Relaxed point defects in Nb4Ta3C7 (P63/m)

Each is one defect in a periodic cell, named by the atoms that it adds and removes. Nearby atoms may have rearranged, and its site needn't be the most stable one. Unless it was free, the lattice is the bulk crystal's, which may come from another functional.

O in place of one C atom (C27Nb16OTa12), relaxed in r2SCAN:
56
Lattice="4.142 7.1741 0 4.142 -7.1741 0 0 0 -10.5181" pbc="T T T"
Ta 3.55 -4.1 -10.487
Ta 2.907 -1.007 -10.497
Ta 5.342 0.975 -10.497
Ta 2.405 2.083 -10.496
C 5.335 -3.736 -9.257
C 2.343 -2.732 -9.257
C 4.75 -0.698 -9.26
C 1.764 0.34 -9.255
C 7.109 1.354 -9.252
C 4.147 2.412 -9.261
O 3.541 5.438 -9.284
Nb 4.731 -5.481 -7.894
Nb 4.155 -2.384 -7.894
Nb 3.557 0.685 -7.888
Nb 5.902 2.748 -7.894
Nb 1.194 -1.364 -7.834
Nb 6.505 -0.33 -7.834
Nb 2.95 3.743 -7.834
C 3.547 5.455 -6.555
C 5.334 -3.771 -6.519
C 2.371 -2.717 -6.519
C 4.749 -0.671 -6.518
C 1.79 0.325 -6.526
C 7.079 1.371 -6.527
C 4.124 2.396 -6.516
Ta 3.551 -4.103 -5.267
Ta 5.928 -2.049 -5.254
Ta 2.972 -1.025 -5.259
Ta 5.32 1.039 -5.258
Ta 2.355 2.032 -5.257
Ta 4.728 4.11 -5.254
Nb 4.136 7.164 -5.259
C 4.728 -5.465 -3.99
C 4.151 -2.395 -3.997
C 1.196 -1.375 -3.99
C 6.497 -0.338 -3.989
C 3.549 0.684 -3.99
C 5.915 2.741 -3.996
C 2.956 3.753 -3.996
Nb 5.329 -3.764 -2.622
Nb 2.381 -2.733 -2.625
Nb 4.726 -0.677 -2.628
Nb 1.78 0.337 -2.628
Nb 7.089 1.37 -2.624
Nb 4.136 2.389 -2.628
Nb 3.551 5.467 -2.605
C 4.742 -5.453 -1.264
C 4.137 -2.389 -1.254
C 1.186 -1.374 -1.264
C 6.501 -0.347 -1.264
C 5.919 2.726 -1.256
C 2.963 3.765 -1.255
C 3.549 0.685 -1.244
Nb 4.179 -7.072 -0.106
Ta 5.824 -2.063 -0.094
Ta 4.796 4.029 -0.095
